Relaxed structures: LaBiTe

In LaBiTe, one La atom in 8 was replaced by Sr or Zr. All runs used one cell of 24 atoms, in which the atoms and the lattice relaxed.

Sr substituting for La in LaBiTe (Pnma), 1 in 8, relaxed in r2SCAN:
24
Lattice="0 -8.915 0 8.1509 4.4575 0.0059 0.008 4.4575 11.0461" pbc="T T T"
Bi 3.171 -5.566 0.486
Bi 3.171 -1.12 0.486
La 6.43 -1.113 1.728
La 6.43 3.342 1.728
Te 0.727 -7.801 1.772
Te 0.739 -3.343 1.786
Te 4.809 -3.343 3.738
Te 4.795 1.114 3.683
La 2.348 -5.568 3.794
La 2.348 -1.118 3.794
Bi 7.256 -1.121 5.046
Bi 7.256 3.349 5.046
Bi 0.94 -3.343 5.996
Bi 0.928 1.114 5.982
Sr 5.76 1.114 7.242
Te 3.304 -1.174 7.308
Te 3.304 3.403 7.308
La 5.816 5.572 7.256
La 1.709 -3.343 9.331
La 1.754 1.114 9.317
Te 7.455 3.387 9.328
Te 7.455 7.757 9.328
Bi 5.002 1.114 10.574
Bi 4.999 5.572 10.568

Sr substituting for La in LaBiTe (Pnma), 1 in 8, relaxed in PBEsol:
24
Lattice="0 -8.7958 0 7.9946 4.3979 0.0046 0.0061 4.3979 10.8445" pbc="T T T"
Bi 3.09 -5.49 0.495
Bi 3.09 -1.107 0.495
La 6.323 -1.098 1.67
La 6.323 3.297 1.67
Te 0.748 -3.298 1.776
Te 0.738 1.099 1.771
Te 4.74 -3.298 3.642
Te 4.725 1.099 3.582
La 2.319 -5.494 3.752
La 2.319 -1.103 3.752
Bi 7.091 -1.102 4.933
Bi 7.091 3.301 4.933
Bi 0.938 -3.298 5.907
Bi 0.927 1.099 5.893
Sr 5.632 1.099 7.081
La 5.688 5.497 7.095
Te 3.219 -1.157 7.201
Te 3.219 3.356 7.201
Te 7.285 3.341 9.13
Te 7.285 7.654 9.13
La 1.66 -3.298 9.193
La 1.708 1.099 9.172
Bi 4.931 1.099 10.36
Bi 4.921 5.497 10.356

Zr substituting for La in LaBiTe (Pnma), 1 in 8, relaxed in r2SCAN:
24
Lattice="0 -8.7784 0 8.0901 4.3892 0.0595 0.0801 4.3892 11.0219" pbc="T T T"
Bi 3.125 -5.471 0.483
Bi 3.125 -1.113 0.483
Te 0.67 -7.681 1.801
Te 0.673 -3.292 1.761
La 6.335 -1.095 1.783
La 6.335 3.29 1.783
Te 4.679 1.097 3.644
La 2.293 -5.49 3.793
Te 4.756 -3.292 3.792
La 2.293 -1.094 3.793
Bi 7.097 -0.963 5.166
Bi 7.097 3.157 5.166
Bi 0.854 1.097 5.997
Bi 0.952 -3.292 6.115
Te 3.591 -0.927 7.257
Te 3.591 3.122 7.257
La 5.816 5.487 7.308
Zr 6.032 1.097 7.49
La 1.831 1.097 9.225
La 1.867 -3.292 9.3
Te 7.456 -1.02 9.257
Te 7.456 3.215 9.257
Bi 5.08 1.097 10.498
Bi 5.042 5.487 10.565

Zr substituting for La in LaBiTe (Pnma), 1 in 8, relaxed in PBEsol:
24
Lattice="0 -8.6911 0 7.9542 4.3456 0.0303 0.0413 4.3456 10.7125" pbc="T T T"
Bi 3.067 -5.414 0.488
Bi 3.067 -1.104 0.488
Te 0.693 -3.259 1.737
La 6.274 -1.086 1.682
La 6.274 3.259 1.682
Te 0.715 1.086 1.759
Te 4.704 -3.259 3.647
La 2.288 -5.429 3.729
La 2.288 -1.09 3.729
Te 4.716 1.086 3.72
Bi 6.984 -1.025 4.947
Bi 6.984 3.198 4.947
Bi 0.897 -3.259 5.92
Bi 0.881 1.086 5.866
La 5.649 5.432 7.04
Te 3.438 -0.921 7.058
Zr 5.773 1.086 7.106
Te 3.438 3.094 7.058
Te 7.241 -1.002 8.908
Te 7.241 3.175 8.908
La 1.676 1.086 9.044
La 1.749 -3.259 9.05
Bi 4.971 1.086 10.156
Bi 4.937 5.432 10.244
